Relaxed surfaces of Co8Ge (I4/mmm)

Miller indices refer to the conventional cell with roughly a = 7.5 Å, c = 3.6 Å. A slab's termination, or an adsorbate's site, needn't be the most stable one. Unless it was free, the lattice is the bulk crystal's, which may come from another functional.

A (301) slab with O added as an adsorbate (Co40Ge5O, net moment 71.7 μB), relaxed in r2SCAN with the first 27 atoms held:
46
Lattice="7.5169 0 0 3.7585 6.5209 0 0 0 22.2817" pbc="T T F"
Ge 3.758 3.573 5.558
Co 2.489 1.421 5.894
Co 5.028 1.421 5.894
Co 7.517 1.468 5.918
Co 6.299 3.632 5.856
Co 8.735 3.632 5.856
Co 5.01 5.764 5.887
Co 7.517 5.785 5.876
Co 10.024 5.764 5.887
Co 2.558 0.008 7.83
Co 4.959 0.008 7.83
Co 1.304 2.205 7.822
Co 6.213 2.205 7.822
Co 7.517 4.371 7.795
Co 3.758 2.165 7.869
Co 5.041 4.308 7.857
Co 9.993 4.308 7.857
Ge 3.758 6.519 7.905
Co 3.758 0.757 9.839
Co 6.219 5.096 9.843
Co 8.815 5.096 9.843
Co 1.298 0.71 9.939
Co 6.219 0.71 9.939
Co 2.551 2.903 9.891
Co 4.966 2.903 9.891
Ge 7.517 2.903 9.891
Co 3.758 5.049 9.942
Co 2.478 1.483 11.925
Co 5.04 1.505 11.907
Co 3.767 3.635 11.914
Co 8.817 3.596 11.938
Ge 7.511 5.818 11.884
Co 10.076 5.793 11.946
Co 7.508 1.433 11.979
Co 6.206 3.623 11.973
Co 4.946 5.807 11.967
Co 5.024 0.043 13.87
Co 6.272 2.176 13.892
Co 8.721 2.227 13.888
Co 7.529 4.311 13.858
Co 9.951 4.373 13.863
Co 7.473 0.056 13.961
Co 4.99 4.331 13.985
Co 6.327 6.515 13.967
Ge 3.737 2.208 14.192
O 5.013 5.841 15.072

A (301) slab with O added as an adsorbate (Co40Ge5O, net moment 71.8 μB), relaxed in r2SCAN with the first 27 atoms held:
46
Lattice="7.5169 0 0 3.7585 6.5209 0 0 0 22.2817" pbc="T T F"
Ge 3.758 3.573 5.558
Co 2.489 1.421 5.894
Co 5.028 1.421 5.894
Co 7.517 1.468 5.918
Co 6.299 3.632 5.856
Co 8.735 3.632 5.856
Co 5.01 5.764 5.887
Co 7.517 5.785 5.876
Co 10.024 5.764 5.887
Co 2.558 0.008 7.83
Co 4.959 0.008 7.83
Co 1.304 2.205 7.822
Co 6.213 2.205 7.822
Co 7.517 4.371 7.795
Co 3.758 2.165 7.869
Co 5.041 4.308 7.857
Co 9.993 4.308 7.857
Ge 3.758 6.519 7.905
Co 3.758 0.757 9.839
Co 6.219 5.096 9.843
Co 8.815 5.096 9.843
Co 1.298 0.71 9.939
Co 6.219 0.71 9.939
Co 2.551 2.903 9.891
Co 4.966 2.903 9.891
Ge 7.517 2.903 9.891
Co 3.758 5.049 9.942
Co 2.485 1.488 11.929
Co 5.031 1.488 11.929
Co 3.758 3.642 11.896
Ge 7.517 5.807 11.888
Co 7.517 1.425 11.96
Co 6.228 3.609 11.962
Co 8.805 3.609 11.962
Co 4.978 5.813 11.967
Co 10.056 5.813 11.967
Co 6.305 2.156 13.886
Co 8.729 2.156 13.886
Co 2.532 4.37 13.877
Co 4.985 4.37 13.877
Co 3.758 6.514 13.891
Co 2.483 0.026 14.001
Co 5.034 0.026 14.001
Co 7.517 4.256 13.966
Ge 3.758 2.237 14.145
O 7.517 5.693 15.107

A (301) slab with O added as an adsorbate (Co40Ge5O, net moment 72 μB), relaxed in r2SCAN with the first 27 atoms held:
46
Lattice="7.5169 0 0 3.7585 6.5209 0 0 0 22.2817" pbc="T T F"
Ge 3.758 3.573 5.558
Co 2.489 1.421 5.894
Co 5.028 1.421 5.894
Co 7.517 1.468 5.918
Co 6.299 3.632 5.856
Co 8.735 3.632 5.856
Co 5.01 5.764 5.887
Co 7.517 5.785 5.876
Co 10.024 5.764 5.887
Co 2.558 0.008 7.83
Co 4.959 0.008 7.83
Co 1.304 2.205 7.822
Co 6.213 2.205 7.822
Co 7.517 4.371 7.795
Co 3.758 2.165 7.869
Co 5.041 4.308 7.857
Co 9.993 4.308 7.857
Ge 3.758 6.519 7.905
Co 3.758 0.757 9.839
Co 6.219 5.096 9.843
Co 8.815 5.096 9.843
Co 1.298 0.71 9.939
Co 6.219 0.71 9.939
Co 2.551 2.903 9.891
Co 4.966 2.903 9.891
Ge 7.517 2.903 9.891
Co 3.758 5.049 9.942
Co 7.519 1.431 11.949
Co 2.485 1.476 11.931
Co 5.036 1.498 11.889
Co 3.764 3.631 11.911
Co 8.801 3.606 11.947
Ge 7.509 5.806 11.921
Co 10.07 5.787 11.923
Co 6.213 3.619 11.966
Co 4.953 5.785 11.98
Co 5.023 0.054 13.87
Co 7.439 0.067 13.877
Co 6.244 2.163 13.859
Co 8.694 2.209 13.896
Co 9.955 4.404 13.865
Co 2.403 0.097 14.048
Co 7.486 4.285 13.974
Co 4.891 4.383 14.032
Ge 3.712 2.219 14.158
O 6.248 5.084 15.096
